Relaxed structures: Pm-3m SrMg(111) on Fddd TiGe2(010)

3 cells of SrMg(111) on 4 of TiGe2(010), with [11-2] along [100]; the film is strained by −1.4% and −2.0% in the plane and +0.4% along its normal. The learned potential PET-MAD placed the film on the substrate, for up to three pairs of terminations. DFT then relaxed up to 6 Å on each side of the interface, with the rest of the substrate held and the rest of the film rigid, and the same atoms of each slab alone.

The interface (48 Ge, 15 Mg, 15 Sr and 24 Ti atoms), relaxed in r2SCAN+rVV10:
102
Lattice="10.0313 0 0 5.0156 8.7395 0 0 0 38.4" pbc="T T F"
Ge 3.773 2.191 7.261
Ge 8.789 2.191 7.261
Ge 6.281 6.561 7.261
Ge 11.297 6.561 7.261
Ti 0.006 0.001 7.975
Ti 5.022 0.001 7.975
Ti 2.514 4.371 7.975
Ti 7.529 4.371 7.975
Ge 1.263 2.184 8.472
Ge 6.279 2.184 8.472
Ge 3.771 6.554 8.472
Ge 8.787 6.554 8.472
Ge 5.019 4.365 9.082
Ge 10.035 4.365 9.082
Ge 7.527 8.735 9.082
Ge 12.543 8.735 9.082
Ti 3.761 2.184 10.03
Ti 8.777 2.184 10.03
Ti 6.269 6.554 10.03
Ti 11.285 6.554 10.03
Ge 0.002 0 10.702
Ge 5.018 0 10.702
Ge 2.51 4.37 10.702
Ge 7.526 4.37 10.702
Ge 6.267 2.185 11.343
Ge 11.283 2.185 11.343
Ge 8.775 6.555 11.343
Ge 13.791 6.555 11.343
Ti 2.507 0.002 12.068
Ti 7.523 0.002 12.068
Ti 5.015 4.372 12.068
Ti 10.031 4.372 12.068
Ge 3.762 2.185 12.801
Ge 8.777 2.185 12.801
Ge 6.27 6.555 12.801
Ge 11.285 6.555 12.801
Ge 0 0 13.53
Ge 5.016 0 13.53
Ge 2.508 4.37 13.53
Ge 7.524 4.37 13.53
Ti 1.256 2.186 14.311
Ti 6.274 2.186 14.329
Ti 8.775 6.56 14.31
Ti 13.791 6.557 14.298
Ge 7.544 0.007 14.943
Ge 10.032 4.367 14.929
Ge 7.505 8.739 14.931
Ge 5.013 4.377 14.953
Ge 3.742 2.188 15.635
Ge 11.299 6.567 15.615
Ge 8.8 2.183 15.704
Ge 6.249 6.568 15.681
Ti 7.53 4.379 16.336
Ti 0.007 0.01 16.438
Ti 5.002 0.007 16.359
Ti 12.537 4.373 16.413
Ge 8.752 6.56 17.126
Ge 1.256 2.173 17.249
Ge 6.31 2.184 17.186
Ge 13.782 6.567 17.192
Ge 10.064 4.36 17.841
Ge 5.027 4.391 17.905
Ge 2.484 0.004 17.997
Ge 12.585 8.739 17.995
Ti 3.78 2.21 18.294
Ti 11.266 6.545 18.278
Ti 6.209 6.601 18.424
Ti 8.793 2.213 18.5
Ge 5.072 0.049 19.099
Ge 7.507 4.408 19.06
Ge 2.645 4.437 19.32
Ge 14.887 8.695 19.379
Mg 8.719 6.758 20.06
Mg 6.122 2.197 20.253
Mg 10.242 4.253 20.603
Sr 2.222 1.2 21.093
Sr 12.307 7.418 21.203
Mg 8.849 1.786 21.881
Sr 6.913 4.795 21.977
Mg 3.464 4.204 22.319
Mg 9.002 7.361 22.978
Sr 5.613 1.672 23.887
Sr 5.338 7.549 23.915
Sr 10.374 4.375 24.045
Mg 2.234 1.586 24.895
Mg 11.981 7.37 24.987
Mg 7.116 4.649 25.362
Sr 8.763 1.626 26.277
Sr 3.748 4.539 26.277
Sr 8.763 7.452 26.277
Mg 5.422 1.629 27.629
Mg 10.437 4.542 27.629
Mg 5.422 7.455 27.629
Sr 2.069 1.627 28.756
Sr 7.085 4.54 28.756
Sr 12.1 7.453 28.756
Mg 8.75 1.628 29.764
Mg 3.734 4.542 29.764
Mg 8.75 7.455 29.764
Sr 5.405 1.625 31.218
Sr 10.421 4.538 31.218
Sr 5.405 7.452 31.218

The strained slab of Pm-3m SrMg(111) alone (15 Mg and 15 Sr atoms), relaxed in r2SCAN+rVV10:
30
Lattice="10.0313 0 0 5.0156 8.7395 0 0 0 25.6" pbc="T T F"
Mg 9.248 7.469 7.098
Mg 5.488 1.527 7.917
Mg 10.374 4.617 7.936
Sr 1.941 1.302 8.543
Sr 6.868 4.92 8.529
Sr 12.49 7.422 8.562
Mg 8.606 1.94 9.678
Mg 3.604 4.298 9.83
Mg 8.934 7.458 10.063
Sr 5.478 1.676 11.243
Sr 5.385 7.477 11.225
Sr 10.442 4.487 11.257
Mg 2.141 1.605 12.219
Mg 7.104 4.582 12.231
Mg 12.061 7.439 12.283
Sr 8.768 1.639 13.528
Sr 3.752 4.553 13.528
Sr 8.768 7.466 13.528
Mg 5.426 1.642 14.879
Mg 10.442 4.556 14.879
Mg 5.426 7.469 14.879
Sr 2.074 1.64 16.006
Sr 7.089 4.553 16.006
Sr 12.105 7.466 16.006
Mg 8.755 1.642 17.014
Mg 3.739 4.555 17.014
Mg 8.755 7.468 17.014
Sr 5.41 1.639 18.468
Sr 10.426 4.552 18.468
Sr 5.41 7.465 18.468

The interface (48 Ge, 15 Mg, 15 Sr and 24 Ti atoms), relaxed in r2SCAN+rVV10:
102
Lattice="10.0313 0 0 5.0156 8.7395 0 0 0 38.4" pbc="T T F"
Ge 3.773 2.191 7.361
Ge 8.789 2.191 7.361
Ge 6.281 6.561 7.361
Ge 11.297 6.561 7.361
Ti 0.006 0.001 8.075
Ti 5.022 0.001 8.075
Ti 2.514 4.371 8.075
Ti 7.529 4.371 8.075
Ge 1.263 2.184 8.572
Ge 6.279 2.184 8.572
Ge 3.771 6.554 8.572
Ge 8.787 6.554 8.572
Ge 5.019 4.365 9.182
Ge 10.035 4.365 9.182
Ge 7.527 8.735 9.182
Ge 12.543 8.735 9.182
Ti 3.761 2.184 10.13
Ti 8.777 2.184 10.13
Ti 6.269 6.554 10.13
Ti 11.285 6.554 10.13
Ge 0.002 0 10.803
Ge 5.018 0 10.803
Ge 2.51 4.37 10.803
Ge 7.526 4.37 10.803
Ge 6.267 2.185 11.444
Ge 11.283 2.185 11.444
Ge 8.775 6.555 11.444
Ge 13.791 6.555 11.444
Ti 2.507 0.002 12.168
Ti 7.523 0.002 12.168
Ti 5.015 4.372 12.168
Ti 10.031 4.372 12.168
Ge 3.762 2.185 12.901
Ge 8.777 2.185 12.901
Ge 6.27 6.555 12.901
Ge 11.285 6.555 12.901
Ge 0 0 13.631
Ge 5.016 0 13.631
Ge 2.508 4.37 13.631
Ge 7.524 4.37 13.631
Ti 6.254 2.183 14.401
Ti 11.272 2.166 14.38
Ti 3.79 6.557 14.447
Ti 8.791 6.57 14.406
Ge 5.044 4.384 15.047
Ge 10.021 4.36 15.033
Ge 7.528 0.002 15.053
Ge 7.514 8.732 15.088
Ge 3.756 2.168 15.694
Ge 11.318 6.526 15.69
Ge 8.72 2.196 15.773
Ge 6.31 6.577 15.813
Ti 2.52 4.362 16.547
Ti 10.085 8.732 16.467
Ti 14.996 8.734 16.483
Ti 7.533 4.372 16.578
Ge 11.186 2.203 17.109
Ge 8.893 6.506 17.203
Ge 6.169 2.213 17.298
Ge 3.856 6.549 17.347
Ge 7.436 0.076 17.956
Ge 10.096 4.306 18.009
Ge 5.001 4.375 18.098
Ti 3.467 2.174 18.275
Ti 11.406 6.472 18.346
Ti 8.724 2.235 18.497
Ti 6.523 6.551 18.503
Ge 1.124 0.473 18.933
Ge 8.721 8.333 18.94
Ge 7.283 4.18 19.411
Ge 2.659 4.464 19.465
Ge 10.982 8.269 20.146
Sr 13.969 7.712 20.442
Mg 11.076 2.549 20.618
Sr 5.038 2.436 20.788
Sr 9.499 5.639 20.809
Mg 6.222 5.434 21.817
Sr 7.549 8.553 22.229
Mg 11.213 8.278 22.735
Sr 8.223 2.527 22.9
Sr 12.778 4.922 22.92
Mg 14.35 8.01 24.078
Mg 9.44 5.775 24.235
Mg 4.785 2.093 24.265
Sr 6.2 5.22 25.342
Sr 11.284 2.293 25.401
Sr 11.357 8.132 25.868
Mg 7.949 2.308 26.646
Mg 12.965 5.221 26.646
Mg 7.949 8.134 26.646
Sr 4.6 2.306 27.799
Sr 9.616 5.219 27.799
Sr 14.631 8.133 27.799
Mg 11.289 2.305 29.209
Mg 6.274 5.218 29.209
Mg 11.289 8.131 29.209
Sr 7.938 2.306 30.262
Sr 12.954 5.219 30.262
Sr 7.938 8.132 30.262
Mg 4.579 2.306 31.101
Mg 9.594 5.219 31.101
Mg 14.61 8.132 31.101

The strained slab of Pm-3m SrMg(111) alone (15 Mg and 15 Sr atoms), relaxed in r2SCAN+rVV10:
30
Lattice="10.0313 0 0 5.0156 8.7395 0 0 0 24" pbc="T T F"
Sr 4.634 2.275 6.69
Sr 9.65 5.188 6.69
Sr 14.665 8.101 6.69
Mg 11.319 2.281 8.182
Mg 6.303 5.195 8.182
Mg 11.319 8.108 8.182
Sr 7.972 2.274 9.224
Sr 12.988 5.187 9.224
Sr 7.972 8.1 9.224
Mg 4.625 2.267 10.265
Mg 9.641 5.18 10.265
Mg 14.657 8.093 10.265
Sr 11.309 2.274 11.689
Sr 6.293 5.187 11.689
Sr 11.309 8.101 11.689
Mg 7.963 2.276 12.828
Mg 12.979 5.189 12.828
Mg 7.963 8.102 12.828
Sr 4.614 2.274 13.981
Sr 9.63 5.187 13.981
Sr 14.646 8.101 13.981
Mg 11.303 2.273 15.391
Mg 6.288 5.186 15.391
Mg 11.303 8.099 15.391
Sr 7.952 2.274 16.444
Sr 12.968 5.187 16.444
Sr 7.952 8.1 16.444
Mg 4.593 2.274 17.283
Mg 9.609 5.187 17.283
Mg 14.624 8.1 17.283
